Relaxed crystal structures

InSn2IBr4 (I4/mcm), relaxed in r2SCAN+rVV10:
{"group": "I4/mcm", "cell": {"a": 8.594, "c": 14.161}, "sites": [["In", "4a", 0, 0, 0.25], ["Sn", "8h", 0.1801, 0.6801, 0], ["I", "4c", 0, 0, 0], ["Br", "16l", 0.1614, 0.6614, 0.3603]]}

CsHg2I5 (I4/mcm), relaxed in r2SCAN+rVV10:
{"group": "I4/mcm", "cell": {"a": 9.318, "c": 16.717}, "sites": [["Cs", "4a", 0, 0, 0.25], ["Hg", "8h", 0.3222, 0.8222, 0], ["I", "4c", 0, 0, 0], ["I", "16l", 0.1584, 0.6584, 0.3437]]}

TlGe2IBr4 (I4/mcm), relaxed in r2SCAN+rVV10:
{"group": "I4/mcm", "cell": {"a": 8.512, "c": 13.984}, "sites": [["Tl", "4a", 0, 0, 0.25], ["Ge", "8h", 0.2131, 0.7131, 0], ["I", "4c", 0, 0, 0], ["Br", "16l", 0.155, 0.655, 0.3628]]}

TlGe2IBr4 (I4/mcm), relaxed in r2SCAN:
{"group": "I4/mcm", "cell": {"a": 8.684, "c": 14.233}, "sites": [["Tl", "4a", 0, 0, 0.25], ["Ge", "8h", 0.2178, 0.7178, 0], ["I", "4c", 0, 0, 0], ["Br", "16l", 0.1551, 0.6551, 0.3648]]}

TlAuGe2Br4 (I4/mcm), relaxed in r2SCAN+rVV10:
{"group": "I4/mcm", "cell": {"a": 7.8, "c": 14.48}, "sites": [["Tl", "4a", 0, 0, 0.25], ["Ge", "8h", 0.2093, 0.7093, 0], ["Au", "4c", 0, 0, 0], ["Br", "16l", 0.1554, 0.6554, 0.3611]]}
